Relaxed crystal structures

SiO2 (Ia-3d), relaxed in r2SCAN:
{"group": "Ia-3d", "cell": {"a": 13.537}, "sites": [["Si", "48g", 0.125, 0.6614, 0.5886], ["O", "96h", 0.1069, 0.1327, 0.721]]}

SiO2 (Ia-3d), relaxed in r2SCAN:
{"group": "Ia-3d", "cell": {"a": 10.13}, "sites": [["Si", "24d", 0.375, 0, 0.25], ["O", "48g", 0.125, 0.2821, 0.9679]]}

SiO2 (Im-3m), relaxed in r2SCAN:
{"group": "Im-3m", "cell": {"a": 14.905}, "sites": [["Si", "48i", 0.25, 0.1033, 0.3967], ["O", "48j", 0, 0.2214, 0.381], ["O", "48k", 0.1655, 0.1655, 0.3713]]}

GeO2 (Pbcn), relaxed in PBEsol:
{"group": "Pbcn", "cell": {"a": 4.326, "b": 5.345, "c": 4.791}, "sites": [["Ge", "4c", 0, 0.1584, 0.25], ["O", "8d", 0.2673, 0.3881, 0.4213]]}

GeO2 (P3221), relaxed in r2SCAN:
{"group": "P3_221", "cell": {"a": 4.988, "c": 5.675}, "sites": [["Ge", "3a", 0.4511, 0, "2/3"], ["O", "6c", 0.093, 0.6968, 0.5768]]}

GeO2 (Pbcn), relaxed in r2SCAN:
{"group": "Pbcn", "cell": {"a": 4.341, "b": 5.31, "c": 14.433}, "sites": [["Ge", "4c", 0, 0.4484, 0.25], ["Ge", "8d", -0.0037, 0.1446, 0.084], ["O", "8d", 0.2123, 0.4146, 0.1379], ["O", "8d", 0.2298, 0.1757, 0.305], ["O", "8d", 0.2088, 0.1276, 0.9707]]}
